Relaxed point defects in Ca3GeO (Pnma)

Each is one defect in a periodic cell, named by the atoms that it adds and removes. Nearby atoms may have rearranged, and its site needn't be the most stable one. Unless it was free, the lattice is the bulk crystal's, which may come from another functional.

As in place of one Ge atom (AsCa48Ge15O16, charge +1), loosely relaxed in r2SCAN:
80
Lattice="-13.2972 0 0 -6.6486 -9.413 6.6692 -6.6486 9.413 6.6692" pbc="T T T"
Ca -8.379 -0.215 1.595
Ca -1.76 -0.193 1.569
Ca -11.756 -0.23 1.787
Ca -5.074 -0.193 1.755
Ca -9.984 2.351 3.108
Ca -3.334 2.352 3.059
Ge -13.343 -2.364 3.331
Ge -6.688 -2.357 3.325
O -9.976 0.008 3.314
O -3.323 -0.001 3.332
Ge -13.231 2.355 3.307
Ge -6.632 2.357 3.303
Ca -16.616 -2.353 3.585
Ca -9.962 -2.355 3.593
Ca -14.843 -4.863 4.883
Ca -8.221 -4.896 4.905
Ca -14.856 0.192 4.898
Ca -8.219 0.186 4.906
Ca -14.86 4.514 4.899
Ca -8.222 4.516 4.913
Ca -18.203 -4.875 5.071
Ca -11.534 -4.89 5.093
Ca -18.196 0.184 5.085
Ca -11.539 0.181 5.098
Ca -18.193 4.521 5.083
Ca -11.541 4.521 5.098
Ca -13.276 -2.353 6.407
Ca -6.639 -2.353 6.404
Ca -13.279 7.051 6.405
Ca -6.638 7.055 6.402
O -19.931 -9.407 6.669
As -16.574 -7.063 6.658
Ge -9.938 -7.069 6.66
O -19.93 -4.719 6.666
O -13.309 -4.717 6.662
Ge -16.655 -2.393 6.676
Ge -10.009 -2.354 6.666
O -13.296 -0.003 6.667
O -6.648 -0.002 6.663
Ge -16.587 2.355 6.658
Ge -9.933 2.351 6.652
O -13.299 4.701 6.668
O -6.644 4.703 6.662
Ge -16.656 7.096 6.672
Ge -10.008 7.065 6.666
Ca -20.005 -7.062 6.924
Ca -13.267 -7.062 6.908
Ca -13.302 2.348 6.936
Ca -19.964 2.351 6.93
Ca -8.408 -4.513 8.234
Ca -15.052 -0.195 8.238
Ca -8.403 -0.196 8.234
Ca -15.055 4.901 8.24
Ca -8.401 4.899 8.229
Ca -15.025 -4.496 8.262
Ca -11.718 -4.516 8.416
Ca -18.378 -0.193 8.425
Ca -11.727 -0.194 8.427
Ca -18.376 4.9 8.423
Ca -11.724 4.896 8.423
Ca -18.403 -4.479 8.451
Ca -16.628 2.356 9.75
Ca -9.972 2.352 9.691
O -16.624 -4.713 9.983
O -9.971 -4.708 9.997
Ge -13.342 -2.361 9.995
Ge -19.985 -2.35 9.999
O -23.265 0.012 10.011
O -16.62 0.002 9.998
Ge -19.924 2.357 10.021
Ge -13.225 2.353 10.024
O -23.264 4.692 10.009
O -16.623 4.708 9.999
Ca -23.264 -2.355 10.253
Ca -16.61 -2.35 10.263
Ca -21.488 0.154 11.547
Ca -14.863 0.189 11.569
Ca -24.855 0.163 11.741
Ca -18.186 0.181 11.757
O -19.958 0.004 13.334

As in place of one Ge atom (AsCa48Ge15O16, charge +1), relaxed in HSE06:
80
Lattice="-13.2972 0 0 -6.6486 -9.413 6.6692 -6.6486 9.413 6.6692" pbc="T T T"
Ca -8.378 -0.203 1.592
Ca -1.758 -0.192 1.569
Ca -5.071 -0.187 1.747
Ca -11.747 -0.213 1.776
Ca -9.98 2.352 3.102
Ca -3.329 2.352 3.068
O -16.619 -4.719 3.344
Ge -13.338 -2.36 3.33
Ge -6.681 -2.356 3.328
O -9.973 0.009 3.314
O -3.324 0.001 3.328
Ge -13.24 2.353 3.316
Ge -6.633 2.352 3.309
Ca -16.62 -2.351 3.578
Ca -9.965 -2.356 3.587
Ca -14.853 -4.859 4.892
Ca -8.22 -4.885 4.908
Ca -14.865 0.184 4.901
Ca -8.222 0.181 4.912
Ca -14.867 4.519 4.904
Ca -8.224 4.524 4.913
Ca -18.202 -4.877 5.078
Ca -11.541 -4.883 5.085
Ca -18.197 0.182 5.082
Ca -11.543 0.178 5.094
Ca -18.198 4.522 5.082
Ca -11.543 4.525 5.093
Ca -13.283 -2.351 6.416
Ca -6.643 -2.353 6.41
Ca -13.282 7.055 6.416
Ca -6.645 7.057 6.41
Ge -9.935 2.351 6.649
O -19.93 -9.405 6.667
As -16.57 -7.063 6.656
Ge -9.938 -7.06 6.655
O -19.929 -4.719 6.668
O -13.31 -4.717 6.664
Ge -16.658 -2.385 6.672
Ge -10.008 -2.353 6.667
O -13.298 0.001 6.665
O -6.646 -0.002 6.664
Ge -16.585 2.351 6.661
O -13.297 4.704 6.664
O -6.647 4.705 6.663
Ge -16.657 7.09 6.672
Ge -10.008 7.058 6.667
Ca -19.993 -7.061 6.915
Ca -13.271 -7.062 6.901
Ca -19.957 2.352 6.921
Ca -13.3 2.353 6.923
Ca -8.404 -4.517 8.24
Ca -15.05 -0.192 8.24
Ca -8.401 -0.192 8.236
Ca -15.048 4.897 8.239
Ca -8.4 4.897 8.238
Ca -15.026 -4.506 8.264
Ca -18.392 -4.496 8.444
Ca -11.717 -4.523 8.416
Ca -18.373 -0.187 8.422
Ca -11.723 -0.186 8.42
Ca -18.372 4.89 8.42
Ca -11.722 4.891 8.418
Ca -9.965 2.352 9.708
Ca -16.627 2.351 9.752
O -16.622 -4.717 9.984
O -9.973 -4.71 9.999
Ge -19.987 -2.351 10
Ge -13.328 -2.353 9.996
O -23.267 0.01 10.013
O -16.619 -0.002 9.997
Ge -19.928 2.351 10.015
Ge -13.232 2.352 10.022
O -16.618 4.705 9.997
Ca -23.267 -2.358 10.247
Ca -16.614 -2.354 10.256
Ca -21.499 0.15 11.56
Ca -14.869 0.177 11.575
Ca -24.85 0.168 11.748
Ca -18.187 0.173 11.755
O -19.958 0.007 13.332

As in place of one Ge atom (AsCa48Ge15O16, atomic moments summing to 0.3 μB), relaxed in HSE06:
80
Lattice="-13.2972 0 0 -6.6486 -9.413 6.6692 -6.6486 9.413 6.6692" pbc="T T T"
Ca -8.381 -0.199 1.592
Ca -1.756 -0.186 1.572
Ca -11.748 -0.208 1.776
Ca -5.074 -0.176 1.752
Ca -9.985 2.351 3.113
Ca -3.332 2.352 3.071
Ge -13.332 -2.362 3.326
Ge -6.678 -2.356 3.322
O -9.975 0.008 3.314
O -3.324 -0.002 3.329
Ge -13.241 2.354 3.314
Ge -6.64 2.355 3.31
Ca -16.617 -2.354 3.58
Ca -9.96 -2.356 3.582
Ca -8.221 -4.877 4.905
Ca -14.852 -4.848 4.891
Ca -14.865 0.172 4.905
Ca -8.222 0.168 4.909
Ca -14.868 4.533 4.905
Ca -8.223 4.534 4.913
Ca -18.2 -4.869 5.076
Ca -11.538 -4.878 5.086
Ca -18.195 0.174 5.084
Ca -11.543 0.17 5.094
Ca -18.195 4.53 5.084
Ca -11.543 4.533 5.094
Ca -13.284 -2.351 6.418
Ca -6.642 -2.352 6.411
Ca -13.285 7.055 6.417
Ca -6.642 7.057 6.41
Ge -9.932 2.35 6.646
O -19.93 -9.403 6.668
O -13.31 -9.405 6.664
As -16.571 -7.065 6.657
Ge -9.936 -7.066 6.655
O -19.93 -4.719 6.666
O -13.309 -4.716 6.662
Ge -16.657 -2.387 6.677
Ge -10.012 -2.355 6.671
O -13.296 -0.001 6.667
O -6.648 -0.001 6.662
Ge -16.584 2.353 6.655
O -13.297 4.704 6.666
O -6.647 4.706 6.662
Ge -16.657 7.09 6.676
Ge -10.012 7.063 6.671
Ca -20 -7.06 6.915
Ca -13.264 -7.06 6.9
Ca -19.958 2.353 6.92
Ca -13.299 2.351 6.924
Ca -8.405 -4.521 8.24
Ca -15.051 -0.184 8.238
Ca -8.398 -0.187 8.237
Ca -15.052 4.888 8.239
Ca -8.398 4.89 8.236
Ca -15.028 -4.511 8.259
Ca -18.395 -4.502 8.443
Ca -11.72 -4.533 8.416
Ca -18.372 -0.176 8.418
Ca -11.725 -0.177 8.424
Ca -18.37 4.881 8.417
Ca -11.724 4.879 8.422
Ca -9.969 2.352 9.699
Ca -16.628 2.353 9.755
O -16.623 -4.717 9.983
O -9.973 -4.708 9.997
Ge -19.975 -2.351 9.996
Ge -13.331 -2.359 9.992
O -23.266 0.013 10.011
O -16.62 0 9.998
Ge -19.932 2.355 10.026
Ge -13.233 2.353 10.03
O -23.266 4.691 10.01
O -16.621 4.706 9.998
Ca -23.265 -2.355 10.248
Ca -16.608 -2.352 10.251
Ca -21.498 0.138 11.557
Ca -14.866 0.169 11.571
Ca -24.85 0.158 11.745
Ca -18.188 0.169 11.754

Ga in place of one Ca atom (Ca47GaGe16O16, charge +1), loosely relaxed in r2SCAN:
80
Lattice="-13.2972 0 0 -6.6486 -9.413 6.6692 -6.6486 9.413 6.6692" pbc="T T T"
Ca -1.709 -0.457 1.621
Ca -8.365 -0.162 1.59
Ca -5.038 -0.167 1.745
Ca -11.715 -0.031 1.652
Ca -9.877 2.353 3.122
Ca -3.253 2.353 3.134
Ge -13.3 2.355 3.199
Ge -6.671 -2.348 3.278
O -16.615 -0.033 3.331
O -9.965 0.017 3.312
Ge -6.584 2.351 3.3
Ge -13.275 -2.352 3.359
Ca -9.924 -2.352 3.501
Ca -16.794 -2.415 3.65
Ca -8.241 0.139 4.942
Ca -8.238 4.567 4.939
Ca -8.205 -4.947 4.978
Ca -14.91 -4.823 4.955
Ca -11.578 -4.782 5.022
Ca -14.934 0.017 4.952
Ca -11.542 0.081 5.049
Ca -14.93 4.693 4.951
Ca -18.283 -5.165 5.116
Ca -18.219 0.269 5.053
Ca -18.218 4.436 5.052
Ca -11.542 4.628 5.054
Ca -6.51 -2.351 6.317
Ca -6.512 7.056 6.318
Ca -13.257 -2.351 6.502
Ca -13.257 7.06 6.504
Ge -10.016 -2.33 6.627
O -13.288 0.018 6.627
Ge -16.532 2.357 6.625
Ge -9.968 2.357 6.606
O -13.289 4.691 6.629
Ge -10.017 7.034 6.631
O -13.25 -9.406 6.665
Ge -16.456 -7.057 6.683
Ge -9.839 -7.052 6.691
O -13.253 -4.712 6.667
O -6.67 -4.596 6.665
Ge -16.618 -2.347 6.688
O -19.932 0.007 6.661
O -19.931 4.696 6.66
Ge -16.617 7.047 6.687
O -6.669 9.297 6.662
Ca -13.34 2.354 6.847
Ca -13.33 -7.059 6.859
Ca -20.011 2.352 6.948
Ga -20.76 -7.049 7.529
Ca -18.365 -4.673 8.327
Ca -15.015 -4.543 8.262
Ca -8.359 -4.242 8.291
Ca -8.355 -0.28 8.282
Ca -14.981 -0.147 8.299
Ca -14.982 4.853 8.303
Ca -8.353 4.988 8.28
Ca -11.689 -4.537 8.416
Ca -18.321 -0.19 8.372
Ca -11.684 -0.088 8.396
Ca -11.688 4.794 8.402
Ca -18.324 4.898 8.373
Ca -16.659 2.353 9.717
Ca -9.825 2.353 9.702
Ge -13.318 -2.355 9.947
Ge -13.276 2.35 9.894
O -23.263 -4.674 10
O -16.616 -4.724 9.984
Ge -19.924 -2.353 10.027
O -23.275 0.03 10.017
O -16.6 0.014 10.001
Ge -19.856 2.35 10.039
O -23.273 4.676 10.015
O -16.604 4.692 10.002
Ca -16.57 -2.354 10.173
Ca -23.445 -2.292 10.321
Ca -21.559 0.117 11.627
Ca -18.222 0.076 11.691
Ca -14.853 0.245 11.651
Ca -24.932 0.458 11.787

Ga in place of one Ca atom (Ca47GaGe16O16, charge -1), relaxed in r2SCAN:
80
Lattice="-13.2972 0 0 -6.6486 -9.413 6.6692 -6.6486 9.413 6.6692" pbc="T T T"
O -13.294 -0.004 0.033
Ca -8.46 -0.286 1.485
Ca -1.845 -0.163 1.484
Ca -5.134 -0.145 1.816
Ca -11.854 -0.111 2.009
Ca -9.9 2.344 3.043
Ge -13.438 -2.491 3.21
O -9.846 0.025 3.204
Ca -3.323 2.341 3.153
Ge -6.674 -2.359 3.341
O -16.592 -0.004 3.335
Ge -13.275 2.446 3.306
O -16.617 4.696 3.346
O -9.991 -4.683 3.355
Ge -6.601 2.361 3.362
Ca -16.593 -2.354 3.542
Ca -10.185 -2.249 3.741
Ca -14.641 0.14 4.808
Ca -14.881 -4.828 4.918
Ca -8.233 0.129 4.867
Ca -8.225 4.568 4.896
Ca -8.264 -4.819 4.958
Ca -14.921 4.563 4.981
Ca -11.569 -5.012 5.062
Ca -18.22 -4.852 5.064
Ca -18.114 0.126 5.141
Ca -11.588 4.47 5.053
Ca -18.225 4.56 5.06
Ga -11.456 0.469 5.176
Ca -13.026 -2.249 6.26
Ca -13.215 7.063 6.394
Ca -6.641 -2.354 6.454
Ca -6.622 7.055 6.506
Ge -16.568 -7.039 6.627
O -13.273 -4.675 6.645
Ge -16.694 -2.385 6.648
Ge -9.981 2.312 6.643
Ge -16.671 7.023 6.626
Ge -9.925 -7.069 6.689
O -19.934 -4.715 6.674
O -6.651 -0.006 6.669
Ge -16.599 2.367 6.661
O -13.307 4.713 6.681
O -6.665 4.682 6.654
Ge -10.023 7.022 6.677
Ge -9.92 -2.471 6.765
O -13.42 0.015 6.8
Ca -19.928 2.334 6.848
Ca -19.939 -7.067 6.865
Ca -13.391 -7.051 6.953
Ca -13.396 2.337 6.951
Ca -14.992 -4.404 8.237
Ca -15.13 -0.297 8.197
Ca -8.427 -0.168 8.216
Ca -8.401 4.823 8.245
Ca -8.331 -4.585 8.317
Ca -15.044 5.002 8.313
Ca -18.321 -4.552 8.387
Ca -11.681 -4.547 8.385
Ca -11.75 -0.151 8.403
Ca -18.357 4.846 8.41
Ca -11.735 4.864 8.416
Ca -18.415 -0.146 8.475
Ca -16.539 2.355 9.723
Ca -10.013 2.339 9.823
O -16.609 -4.698 9.995
Ge -19.972 -2.354 9.996
Ge -13.319 -2.36 10.03
O -16.625 -0.001 10.02
O -9.97 -0.005 9.998
Ge -19.925 2.34 9.978
Ge -13.255 2.375 10.039
O -9.988 4.687 9.985
Ca -23.268 -2.359 10.201
Ca -16.681 -2.354 10.293
Ca -14.799 0.137 11.522
Ca -21.468 0.155 11.532
Ca -24.786 0.113 11.845
Ca -18.15 0.23 11.802
O -19.933 0.005 13.329

Ga in place of one Ca atom (Ca47GaGe16O16, atomic moments summing to 0.5 μB), relaxed in r2SCAN:
80
Lattice="-13.2972 0 0 -6.6486 -9.413 6.6692 -6.6486 9.413 6.6692" pbc="T T T"
Ca -1.708 -0.407 1.62
Ca -8.366 -0.168 1.601
Ca -5.032 -0.13 1.737
Ca -11.713 -0.028 1.671
Ca -9.899 2.355 3.147
Ca -3.178 2.353 3.091
Ge -13.302 2.357 3.249
Ge -6.679 -2.344 3.279
O -16.617 -0.023 3.336
O -9.965 0.01 3.324
Ge -6.613 2.353 3.328
Ge -13.288 -2.357 3.361
Ca -9.954 -2.359 3.521
Ca -16.806 -2.406 3.645
Ca -8.222 -4.973 5.001
Ca -14.925 -4.813 4.965
Ca -11.578 -4.828 5.032
Ca -14.932 0.014 4.956
Ca -11.566 0.105 5.039
Ca -8.251 0.129 4.953
Ca -18.227 0.296 5.049
Ca -18.227 4.413 5.048
Ca -11.566 4.604 5.039
Ca -8.251 4.58 4.953
Ca -14.931 4.695 4.954
Ca -18.305 -5.189 5.13
Ca -6.5 -2.334 6.325
Ca -6.501 7.043 6.327
Ca -13.247 -2.359 6.5
Ca -13.248 7.068 6.501
Ge -10.019 -2.33 6.647
O -13.292 0.008 6.637
Ge -16.564 2.356 6.646
Ge -9.969 2.355 6.621
O -13.293 4.701 6.636
Ge -10.022 7.035 6.646
O -13.267 -9.405 6.668
Ge -16.43 -7.058 6.704
Ge -9.907 -7.058 6.701
O -13.267 -4.712 6.669
O -6.671 -4.547 6.674
Ge -16.621 -2.344 6.692
O -19.941 0.016 6.671
O -19.941 4.691 6.67
Ge -16.621 7.049 6.691
O -6.673 9.26 6.678
Ca -13.37 2.354 6.806
Ca -13.326 -7.059 6.861
Ca -20.045 2.353 6.954
Ga -20.486 -7.064 7.332
Ca -18.361 -4.677 8.338
Ca -15.013 -4.538 8.272
Ca -8.352 -4.301 8.287
Ca -8.358 -0.298 8.297
Ca -14.984 -0.16 8.304
Ca -14.983 4.868 8.305
Ca -8.357 5.007 8.297
Ca -11.68 -4.575 8.406
Ca -18.325 -0.172 8.377
Ca -11.693 -0.08 8.4
Ca -11.693 4.788 8.4
Ca -18.325 4.882 8.377
Ca -16.64 2.354 9.727
Ca -9.827 2.354 9.698
Ge -13.288 2.352 9.843
Ge -13.327 -2.363 9.949
O -23.265 -4.684 10.004
O -16.615 -4.714 9.993
Ge -19.937 -2.348 10.029
O -16.605 0.016 10.004
O -9.991 0.033 10.023
Ge -19.895 2.352 10.031
O -16.606 4.692 10.004
O -9.991 4.676 10.022
Ca -16.603 -2.346 10.19
Ca -23.452 -2.299 10.312
Ca -21.574 0.109 11.634
Ca -18.225 0.123 11.702
Ca -14.872 0.267 11.672
Ca -24.952 0.484 11.8

Ga in place of one Ca atom (Ca47GaGe16O16, charge +1), relaxed in HSE06:
80
Lattice="-13.2972 0 0 -6.6486 -9.413 6.6692 -6.6486 9.413 6.6692" pbc="T T T"
O -13.301 -0.002 0.02
Ca -8.364 -0.329 1.629
Ca -1.767 -0.167 1.564
Ca -5.058 -0.104 1.728
Ca -11.723 -0.101 1.847
Ca -9.709 2.372 2.937
Ge -13.393 -2.423 3.23
Ca -3.355 2.331 3.213
O -16.607 -0.006 3.329
O -9.91 0.022 3.26
O -16.594 4.675 3.348
O -10 -4.684 3.362
Ge -6.643 -2.35 3.363
Ge -13.215 2.304 3.394
Ge -6.612 2.346 3.362
Ca -16.636 -2.356 3.497
Ca -10.229 -2.265 3.723
Ca -14.807 0.066 4.935
Ca -8.242 4.629 4.91
Ca -11.607 -5.029 5.029
Ca -18.258 -4.817 5.027
Ca -14.918 -4.774 4.966
Ca -8.301 -4.784 4.991
Ca -18.248 0.088 5.043
Ca -8.401 0.078 5
Ga -11.617 1.276 5.02
Ca -18.261 4.585 5.026
Ca -11.613 4.576 5.024
Ca -14.981 4.646 5.051
Ca -13.021 -2.262 6.29
Ca -13.192 7.069 6.432
Ca -6.644 -2.357 6.495
Ca -6.616 7.055 6.527
Ge -16.617 -7.052 6.6
O -13.267 -4.682 6.644
Ge -16.656 -2.356 6.633
Ge -16.65 2.349 6.647
Ge -10.027 2.292 6.628
Ge -16.657 7.053 6.629
Ge -9.921 -7.088 6.712
O -19.929 -4.735 6.7
O -13.367 0.024 6.733
O -6.664 -0.008 6.678
O -13.328 4.722 6.7
O -6.678 4.674 6.657
Ge -9.994 6.997 6.68
O -13.294 9.409 6.668
Ca -19.918 -7.079 6.766
Ge -9.893 -2.424 6.768
Ca -19.906 2.329 6.802
Ca -13.44 -7.059 6.936
Ca -13.573 2.372 7.052
Ca -11.617 -0.086 8.227
Ca -18.239 -4.57 8.323
Ca -11.645 -4.599 8.345
Ca -8.331 -4.569 8.314
Ca -14.932 -4.334 8.263
Ca -14.988 -0.332 8.292
Ca -8.335 4.849 8.315
Ca -21.579 -0.174 8.364
Ca -18.295 -0.119 8.365
Ca -18.32 4.817 8.376
Ca -11.724 4.825 8.4
Ca -15.028 5.076 8.368
Ca -16.489 2.353 9.727
Ca -9.987 2.335 9.92
O -16.588 -4.691 9.976
Ge -19.939 -2.413 9.996
Ge -13.276 -2.35 10.03
O -16.618 -0.004 10.01
O -9.964 -0.003 9.986
Ge -19.968 2.321 9.974
O -9.988 4.68 9.976
Ca -23.313 -2.358 10.14
Ge -13.275 2.363 10.067
Ca -16.707 -2.343 10.261
Ca -14.893 0.106 11.6
Ca -24.891 0.069 11.711
Ca -21.582 0.091 11.658
Ca -18.238 0.25 11.716

Ga in place of one Ca atom (Ca47GaGe16O16, charge -1), relaxed in HSE06:
80
Lattice="-13.2972 0 0 -6.6486 -9.413 6.6692 -6.6486 9.413 6.6692" pbc="T T T"
O -13.299 -0.002 0.029
Ca -8.459 -0.285 1.484
Ca -1.841 -0.15 1.488
Ca -5.135 -0.135 1.811
Ca -11.842 -0.099 1.996
Ca -9.876 2.342 3.045
Ge -13.417 -2.473 3.219
O -9.839 0.023 3.198
Ca -3.313 2.343 3.165
Ge -6.666 -2.358 3.344
O -16.596 -0.002 3.332
Ge -13.265 2.434 3.325
O -16.616 4.697 3.348
O -9.99 -4.691 3.356
Ge -6.595 2.362 3.355
Ca -16.599 -2.352 3.523
Ca -10.182 -2.253 3.722
Ca -14.653 0.133 4.816
Ca -14.883 -4.817 4.923
Ca -8.224 0.125 4.856
Ca -8.233 4.576 4.905
Ca -8.27 -4.808 4.966
Ca -14.924 4.573 4.986
Ca -11.574 -5.004 5.059
Ca -18.227 -4.847 5.057
Ca -18.113 0.118 5.142
Ca -11.588 4.469 5.052
Ca -18.233 4.568 5.053
Ga -11.455 0.455 5.175
Ca -13.038 -2.249 6.275
Ca -13.211 7.058 6.403
Ca -6.646 -2.352 6.471
Ca -6.63 7.056 6.521
Ge -16.573 -7.039 6.622
O -13.272 -4.684 6.647
Ge -16.694 -2.385 6.643
Ge -9.99 2.315 6.636
Ge -16.67 7.022 6.626
Ge -9.929 -7.069 6.686
O -19.932 -4.714 6.673
O -6.651 -0.004 6.667
Ge -16.614 2.366 6.668
O -13.308 4.71 6.684
O -6.666 4.682 6.654
Ge -10.016 7.03 6.678
Ge -9.926 -2.449 6.753
O -13.426 0.014 6.805
Ca -19.931 2.336 6.832
Ca -19.938 -7.066 6.855
Ca -13.392 -7.058 6.94
Ca -13.409 2.335 6.954
Ca -14.986 -4.4 8.238
Ca -15.129 -0.297 8.197
Ca -8.429 -0.153 8.214
Ca -8.329 -4.595 8.318
Ca -8.394 4.816 8.252
Ca -15.042 5.003 8.318
Ca -18.315 -4.567 8.383
Ca -11.672 -4.558 8.377
Ca -11.763 -0.132 8.413
Ca -18.353 4.835 8.408
Ca -11.726 4.848 8.409
Ca -18.418 -0.138 8.474
Ca -16.53 2.349 9.735
Ca -10.006 2.341 9.835
O -16.607 -4.7 9.994
Ge -19.966 -2.356 9.996
Ge -13.314 -2.358 10.033
O -16.627 -0.005 10.017
O -9.971 -0.002 9.998
Ge -19.925 2.338 9.981
O -9.988 4.688 9.986
Ge -13.265 2.372 10.051
Ca -23.27 -2.357 10.185
Ca -16.695 -2.357 10.284
Ca -21.468 0.142 11.53
Ca -14.806 0.126 11.523
Ca -24.786 0.105 11.847
Ca -18.151 0.227 11.802
O -19.935 0 13.327

Ga in place of one Ca atom (Ca47GaGe16O16, atomic moments summing to 0.4 μB), relaxed in HSE06:
80
Lattice="-13.2972 0 0 -6.6486 -9.413 6.6692 -6.6486 9.413 6.6692" pbc="T T T"
O -13.299 0.005 0.02
Ca -8.364 -0.318 1.586
Ca -1.769 -0.125 1.561
Ca -5.054 -0.091 1.728
Ca -11.765 -0.09 1.892
Ca -9.826 2.352 3.035
Ge -13.404 -2.46 3.223
O -9.845 0.034 3.2
Ca -3.317 2.349 3.214
O -16.605 0.004 3.332
Ge -13.26 2.394 3.345
O -9.993 -4.678 3.355
Ge -6.637 -2.346 3.354
Ge -6.624 2.364 3.36
O -16.61 4.697 3.351
Ca -16.613 -2.348 3.478
Ca -10.235 -2.239 3.734
Ca -14.758 0.101 4.894
Ca -8.274 4.614 4.943
Ca -11.606 -5.015 5.029
Ca -18.257 -4.808 5.029
Ca -14.909 -4.762 4.951
Ca -8.314 -4.769 5.011
Ca -8.372 0.103 4.986
Ca -11.614 4.453 5.026
Ca -18.261 4.604 5.025
Ca -14.952 4.629 5.017
Ca -18.221 0.102 5.056
Ga -11.584 0.569 5.052
Ca -13.006 -2.234 6.281
Ca -13.167 7.064 6.415
Ca -6.656 -2.348 6.516
Ge -16.606 -7.039 6.627
O -13.273 -4.675 6.649
Ge -16.667 -2.356 6.637
Ge -10.007 2.338 6.649
Ge -16.656 7.057 6.623
Ca -6.636 7.061 6.55
Ge -9.942 -7.079 6.703
O -19.929 -4.713 6.682
O -6.655 0.002 6.672
Ge -16.631 2.365 6.655
O -13.311 4.721 6.685
O -6.664 4.692 6.652
Ge -9.997 7.053 6.677
Ca -19.93 -7.06 6.811
Ge -9.888 -2.447 6.773
O -13.427 0.036 6.801
Ca -19.939 2.346 6.797
Ca -13.427 -7.045 6.924
Ca -13.463 2.353 6.956
Ca -21.6 -4.598 8.344
Ca -11.628 -4.579 8.334
Ca -14.951 -4.36 8.272
Ca -15.028 -0.324 8.296
Ca -11.63 -0.084 8.261
Ca -8.317 -0.133 8.326
Ca -8.366 4.815 8.281
Ca -18.278 -4.578 8.353
Ca -18.327 -0.102 8.393
Ca -18.332 4.83 8.381
Ca -11.689 4.823 8.372
Ca -15.016 5.053 8.352
Ca -16.499 2.365 9.744
Ca -9.983 2.351 9.878
O -16.606 -4.693 9.991
Ge -19.944 -2.348 9.997
Ge -13.287 -2.346 10.036
O -16.628 0.007 10.018
O -9.967 0.004 9.993
Ge -19.951 2.336 9.976
Ge -13.281 2.379 10.047
O -9.988 4.697 9.989
Ca -23.285 -2.353 10.127
Ca -16.736 -2.351 10.276
Ca -21.553 0.11 11.623
Ca -14.893 0.116 11.606
Ca -24.874 0.093 11.737
Ca -18.229 0.269 11.725
O -19.934 0.01 13.329

In in place of one Ca atom (Ca47Ge16InO16, charge +1), loosely relaxed in r2SCAN:
80
Lattice="-13.2972 0 0 -6.6486 -9.413 6.6692 -6.6486 9.413 6.6692" pbc="T T T"
Ca -1.73 -0.382 1.605
Ca -8.37 -0.185 1.601
Ca -11.701 -0.172 1.702
Ca -5.05 -0.16 1.748
Ca -9.967 2.353 3.08
Ca -3.219 2.351 3.066
O -16.627 -4.723 3.345
Ge -6.682 -2.35 3.285
O -16.614 -0.016 3.329
O -9.964 0.005 3.322
Ge -13.265 2.353 3.292
Ge -6.601 2.352 3.307
Ge -13.305 -2.365 3.35
Ca -16.759 -2.393 3.645
Ca -9.913 -2.359 3.568
Ca -14.902 -4.818 4.939
Ca -14.911 0.07 4.941
Ca -8.24 0.204 4.935
Ca -8.238 4.507 4.933
Ca -14.907 4.635 4.939
Ca -8.217 -4.954 4.956
Ca -11.57 -4.825 5.049
Ca -18.263 -5.096 5.104
Ca -11.545 0.118 5.062
Ca -18.205 0.279 5.067
Ca -18.207 4.428 5.061
Ca -11.549 4.588 5.06
Ca -6.562 -2.335 6.305
Ca -6.562 7.047 6.307
Ca -13.263 -2.353 6.479
Ca -13.265 7.057 6.48
Ge -9.857 -7.053 6.638
O -13.29 0.012 6.646
Ge -16.555 2.361 6.649
Ge -9.957 2.357 6.638
O -13.29 4.693 6.648
Ge -10.017 7.036 6.647
O -13.276 -9.404 6.668
Ge -16.53 -7.054 6.668
O -13.278 -4.719 6.67
O -6.66 -4.594 6.669
Ge -16.639 -2.346 6.683
Ge -10.009 -2.334 6.654
O -19.938 0.014 6.663
O -19.936 4.698 6.662
Ge -16.64 7.049 6.68
O -6.664 9.314 6.676
Ca -13.337 -7.061 6.884
Ca -13.33 2.352 6.852
Ca -19.987 2.355 6.977
In -20.288 -7.069 7.262
Ca -15.019 -4.519 8.273
Ca -8.371 -4.328 8.268
Ca -8.374 -0.262 8.269
Ca -15.015 -0.159 8.273
Ca -15.012 4.863 8.28
Ca -8.37 4.972 8.271
Ca -18.352 -4.536 8.367
Ca -11.699 -4.543 8.418
Ca -18.335 -0.212 8.388
Ca -11.692 -0.122 8.406
Ca -11.694 4.826 8.409
Ca -18.336 4.92 8.389
Ca -16.681 2.354 9.722
Ca -9.853 2.356 9.708
Ge -13.271 2.344 9.933
O -23.259 -4.693 9.996
O -16.615 -4.713 9.993
Ge -19.958 -2.338 10.024
Ge -13.329 -2.349 9.957
O -23.278 0.02 10.017
O -16.608 0.007 10.003
O -16.61 4.701 10.006
Ge -19.896 2.351 10.051
Ca -16.565 -2.348 10.23
Ca -23.406 -2.315 10.306
Ca -21.552 0.116 11.611
Ca -14.869 0.246 11.626
Ca -18.213 0.122 11.719
Ca -24.907 0.389 11.778
